Relaxed structures from a DFT study of one Mo atom on free-standing monolayer 1H-MoS2 with a vacancy of one Mo and all its six S neighbours

They can include metastable forms and reference structures, such as a clean host or a free molecule. Learned potentials proposed many of the starting structures, and made any amorphous part.

A slab (Mo27S48, net moment 2 μB), relaxed in r2SCAN+rVV10:
75
Lattice="14.2758 8.2421 0 -14.2758 8.2421 0 0 0 17" pbc="T T F"
S -1.554 4.383 6.817
S 1.505 4.413 6.79
S -4.791 4.52 6.789
S 4.718 4.495 6.827
S -0.027 7.249 6.822
S -9.686 7.314 6.79
S -6.402 7.306 6.814
S -3.191 7.251 6.82
S 3.141 7.26 6.815
S 6.357 7.301 6.825
S 9.654 7.322 6.803
S -11.343 9.918 6.79
S 1.534 10.049 6.789
S -8.009 10.054 6.827
S -4.759 10.071 6.824
S -1.58 10.057 6.792
S 4.699 10.069 6.819
S 7.935 10.061 6.792
S -6.331 12.812 6.829
S 6.28 12.81 6.821
S -3.093 12.915 6.803
S 3.034 12.92 6.816
S 11.334 9.93 6.918
S 0.005 13.067 6.918
Mo 1.335 2.577 8.319
Mo -11.362 8.084 8.319
Mo 9.524 10.947 8.313
Mo -0.019 10.991 8.313
Mo -1.312 2.539 8.411
Mo -3.197 5.375 8.355
Mo -0.037 5.387 8.369
Mo 3.126 5.403 8.357
Mo -6.387 5.462 8.367
Mo 6.332 5.454 8.371
Mo 11.369 8.063 8.364
Mo -8.018 8.222 8.357
Mo -4.783 8.208 8.363
Mo -1.606 8.198 8.365
Mo 1.552 8.196 8.367
Mo 4.732 8.211 8.363
Mo 7.99 8.241 8.353
Mo -9.635 10.904 8.371
Mo -6.372 10.972 8.371
Mo -3.129 11.015 8.353
Mo 3.072 11.002 8.355
Mo 6.312 10.968 8.364
Mo -4.706 13.75 8.378
Mo 4.661 13.733 8.369
Mo -1.594 14.031 8.363
Mo 1.558 14.053 8.41
Mo -0.192 16.356 8.952
S -1.591 4.356 9.904
S 1.517 4.381 9.876
S -4.774 4.488 9.893
S 4.708 4.502 9.908
S -3.197 7.245 9.901
S -0.03 7.247 9.914
S -9.708 7.339 9.875
S -6.405 7.309 9.908
S 3.142 7.257 9.909
S 6.364 7.314 9.902
S 9.681 7.371 9.898
S -11.438 9.863 9.895
S -8.008 10.043 9.908
S -4.745 10.07 9.902
S -1.567 10.085 9.886
S 1.515 10.08 9.893
S 4.691 10.068 9.901
S 7.966 10.059 9.886
S -6.328 12.813 9.921
S 6.276 12.809 9.914
S -3.036 12.915 9.898
S 2.991 12.902 9.903
S 12.404 9.267 10.211
S -0.033 14.323 10.209

A slab (Mo27S48), relaxed in r2SCAN+rVV10:
75
Lattice="14.2758 8.2421 0 -14.2758 8.2421 0 0 0 17" pbc="T T F"
S 2.958 1.727 6.768
S -1.538 4.43 6.792
S -4.769 4.541 6.77
S 1.533 4.483 6.773
S 4.723 4.552 6.795
S 7.936 4.595 6.798
S -6.396 7.333 6.791
S -3.181 7.288 6.801
S -0.017 7.305 6.798
S 3.149 7.325 6.793
S 6.368 7.344 6.801
S 9.665 7.349 6.793
S -9.684 7.369 6.789
S -8.003 10.085 6.795
S -4.774 10.085 6.793
S -1.585 10.109 6.795
S 1.535 10.122 6.795
S 4.721 10.106 6.791
S 7.953 10.093 6.77
S 6.294 12.844 6.792
S -3.121 12.906 6.774
S 3.046 12.935 6.79
S -0.022 13.05 6.768
S 11.341 9.93 6.916
Mo 1.393 2.648 8.299
Mo 4.651 2.711 8.334
Mo -3.171 5.409 8.332
Mo -0.018 5.436 8.345
Mo -6.372 5.494 8.341
Mo 3.137 5.466 8.333
Mo 6.333 5.493 8.341
Mo 9.554 5.53 8.345
Mo -11.349 8.172 8.32
Mo -4.785 8.236 8.341
Mo -1.596 8.244 8.341
Mo -8.015 8.256 8.333
Mo 1.558 8.258 8.344
Mo 4.746 8.259 8.341
Mo 8.001 8.275 8.332
Mo -6.378 10.997 8.344
Mo -3.17 11.025 8.333
Mo 3.113 11.046 8.334
Mo 6.327 11.005 8.341
Mo 9.542 10.969 8.297
Mo -0.028 11.091 8.334
Mo 4.67 13.782 8.333
Mo -1.603 13.945 8.299
Mo 1.519 13.976 8.32
Mo -1.314 2.589 8.383
Mo 11.371 8.076 8.384
Mo 13.992 8.401 8.815
S 2.893 1.706 9.879
S -1.563 4.412 9.892
S -4.756 4.52 9.867
S 1.536 4.453 9.866
S 4.716 4.549 9.881
S 7.936 4.596 9.892
S -6.401 7.335 9.886
S -3.185 7.282 9.878
S -0.017 7.304 9.892
S 3.15 7.319 9.887
S -9.7 7.376 9.864
S 6.372 7.351 9.878
S 9.668 7.381 9.892
S -8.012 10.078 9.884
S -4.769 10.087 9.887
S -1.588 10.117 9.881
S 1.537 10.133 9.884
S 4.717 10.109 9.886
S 7.978 10.092 9.867
S 6.285 12.849 9.881
S -3.093 12.919 9.866
S 3.033 12.946 9.864
S -0.036 13.117 9.879
S 12.428 9.303 10.232

A slab (Mo27S48, net moment 2 μB), relaxed in r2SCAN+rVV10:
75
Lattice="14.2758 8.2421 0 -14.2758 8.2421 0 0 0 17" pbc="T T F"
S -1.28 0.842 6.849
S -4.837 4.608 6.933
S 1.519 4.637 6.901
S -0.06 7.345 6.948
S 3.152 7.38 6.949
S -4.835 10.084 6.949
S 4.694 10.133 6.95
S 7.924 10.132 6.939
S -3.177 12.862 6.933
S -0.053 12.996 6.918
S 2.851 1.746 6.951
S -1.582 4.377 6.954
S 4.701 4.591 6.959
S 7.922 4.63 6.958
S -3.237 7.285 6.968
S -9.785 7.387 6.965
S -6.483 7.375 6.953
S 6.403 7.393 6.979
S 9.79 7.442 6.969
S -8.07 10.116 6.958
S -1.637 10.101 6.955
S 1.512 10.125 6.95
S 3.009 12.936 6.954
S 6.236 12.878 6.96
Mo -0.951 2.655 8.501
Mo 4.593 2.744 8.502
Mo -4.872 2.852 8.502
Mo 1.377 2.926 8.502
Mo -3.242 5.405 8.502
Mo -6.441 5.548 8.502
Mo -0.051 5.503 8.502
Mo 3.147 5.548 8.502
Mo 6.327 5.524 8.502
Mo 9.552 5.555 8.502
Mo 11.617 7.83 8.501
Mo -11.453 8.17 8.502
Mo -4.851 8.246 8.502
Mo -8.101 8.291 8.502
Mo -1.644 8.252 8.502
Mo 1.536 8.279 8.502
Mo 4.746 8.301 8.502
Mo 8.051 8.351 8.502
Mo -6.422 11.018 8.502
Mo -3.231 10.997 8.502
Mo 6.285 11.029 8.502
Mo -0.06 11.056 8.502
Mo 3.084 11.052 8.502
Mo -1.645 13.794 8.502
Mo 4.607 13.801 8.502
Mo 1.465 13.909 8.502
Mo -0.057 16.266 8.498
S -1.583 4.376 10.049
S 4.701 4.591 10.045
S 7.922 4.629 10.046
S -3.237 7.284 10.035
S -9.785 7.387 10.039
S 6.402 7.393 10.025
S 9.791 7.442 10.035
S -8.07 10.116 10.046
S -1.637 10.101 10.049
S 6.236 12.878 10.044
S 2.85 1.746 10.053
S -4.837 4.608 10.07
S 1.519 4.637 10.103
S -0.06 7.345 10.055
S -6.483 7.375 10.05
S 3.152 7.379 10.055
S -4.835 10.083 10.054
S 1.512 10.125 10.054
S 4.694 10.133 10.054
S 7.924 10.132 10.065
S -3.177 12.862 10.071
S 3.009 12.936 10.051
S -0.054 12.996 10.086
S -1.276 0.84 10.151

A slab (Mo27S48, net moment 2 μB), relaxed in r2SCAN+rVV10:
75
Lattice="14.2758 8.2421 0 -14.2758 8.2421 0 0 0 17" pbc="T T F"
S -1.54 4.446 6.949
S 1.555 4.446 6.949
S -9.64 7.352 6.949
S 9.655 7.352 6.949
S -11.314 9.944 6.95
S -3.074 12.915 6.949
S 3.088 12.915 6.949
S -2.948 1.701 6.95
S -4.724 4.53 6.956
S 4.739 4.53 6.956
S -7.943 4.586 6.953
S -6.358 7.321 6.953
S -3.154 7.305 6.953
S 0.007 7.3 6.953
S 3.168 7.305 6.953
S 6.372 7.321 6.953
S -7.976 10.068 6.956
S -4.742 10.087 6.953
S -1.554 10.115 6.956
S 1.568 10.115 6.956
S 4.756 10.088 6.953
S 7.99 10.068 6.956
S -6.319 12.828 6.953
S 0.007 13.069 6.95
Mo -1.394 2.619 8.493
Mo 1.41 2.62 8.493
Mo -4.662 2.691 8.498
Mo -3.141 5.443 8.497
Mo 0.007 5.423 8.496
Mo 3.156 5.443 8.497
Mo -9.568 5.524 8.496
Mo -6.334 5.477 8.5
Mo 6.349 5.477 8.5
Mo -11.294 8.14 8.493
Mo 11.309 8.139 8.493
Mo -7.976 8.24 8.497
Mo -4.751 8.238 8.5
Mo -1.569 8.247 8.5
Mo 1.584 8.247 8.5
Mo 4.766 8.238 8.5
Mo 7.991 8.24 8.497
Mo -9.599 10.934 8.498
Mo -6.35 10.989 8.5
Mo -3.136 11.029 8.497
Mo 3.151 11.03 8.497
Mo 6.365 10.989 8.5
Mo 0.007 11.089 8.498
Mo -4.693 13.766 8.496
Mo -1.565 13.954 8.493
Mo 1.579 13.954 8.493
Mo -14.269 8.238 8.657
S -1.536 4.441 10.04
S 1.551 4.441 10.04
S -4.722 4.53 10.044
S 4.737 4.53 10.044
S -7.947 4.588 10.044
S -6.36 7.322 10.047
S -3.154 7.302 10.047
S 0.007 7.295 10.044
S 3.168 7.302 10.047
S 6.375 7.322 10.047
S -9.646 7.352 10.04
S 9.661 7.352 10.04
S -7.977 10.067 10.044
S -4.74 10.089 10.047
S -1.555 10.117 10.044
S 1.569 10.117 10.044
S 4.754 10.089 10.047
S 7.991 10.067 10.044
S -6.314 12.83 10.044
S -3.071 12.92 10.04
S 3.085 12.92 10.04
S -2.923 1.687 10.051
S -11.338 9.93 10.051
S 0.007 13.097 10.051

A slab (Mo26S48), relaxed in r2SCAN+rVV10:
74
Lattice="14.2758 8.2421 0 -14.2758 8.2421 0 0 0 17" pbc="T T F"
S -4.755 4.503 6.907
S -1.529 4.45 6.908
S 1.5 4.504 6.905
S 4.676 4.474 6.93
S -9.598 7.27 6.922
S -6.372 7.283 6.93
S -3.176 7.266 6.922
S -0.02 7.316 6.921
S 3.138 7.284 6.919
S 6.328 7.284 6.923
S 9.582 7.261 6.91
S -8.034 10.018 6.936
S 7.949 10.038 6.908
S -4.78 10.056 6.928
S -1.597 10.083 6.9
S 1.543 10.083 6.9
S 4.72 10.069 6.925
S -6.399 12.769 6.925
S 6.332 12.788 6.94
S -3.168 12.9 6.924
S 3.098 12.914 6.928
S -11.42 9.874 6.986
S 11.323 9.892 7.161
S -0.037 13.073 7.207
Mo 9.545 10.924 8.422
Mo -0.019 10.999 8.417
Mo 1.313 2.799 8.494
Mo -6.341 5.444 8.487
Mo -3.169 5.401 8.463
Mo 3.12 5.437 8.473
Mo 6.28 5.429 8.471
Mo -0.023 5.482 8.486
Mo -11.154 7.992 8.508
Mo -7.976 8.193 8.487
Mo -4.771 8.202 8.473
Mo -1.603 8.233 8.472
Mo 1.564 8.236 8.476
Mo 4.726 8.213 8.469
Mo 7.946 8.21 8.462
Mo -9.656 10.887 8.482
Mo -6.409 10.939 8.477
Mo 6.339 10.949 8.479
Mo -3.169 11 8.463
Mo 3.115 11.009 8.471
Mo -4.819 13.69 8.5
Mo 4.74 13.703 8.509
Mo -1.275 2.765 8.6
Mo 11.162 7.89 8.604
Mo 1.739 13.926 8.649
Mo -1.855 13.964 8.622
S -4.728 4.467 10.008
S 4.679 4.487 10.021
S -6.357 7.288 10.032
S -3.179 7.264 10.012
S -0.021 7.333 10.031
S 3.142 7.288 10.024
S 6.326 7.289 10.009
S 12.526 9.206 10.018
S -11.403 9.894 10.002
S -8.026 10.025 10.026
S 7.981 10.031 10.002
S -4.771 10.051 10.013
S -1.574 10.112 9.999
S 1.525 10.11 10.005
S 4.717 10.053 10.015
S -6.429 12.757 10.037
S 6.353 12.769 10.044
S -0.005 14.616 9.985
S -1.555 4.503 10.078
S 1.51 4.521 10.063
S -9.571 7.279 10.08
S 9.52 7.267 10.092
S -3.21 12.841 10.095
S 3.13 12.821 10.1
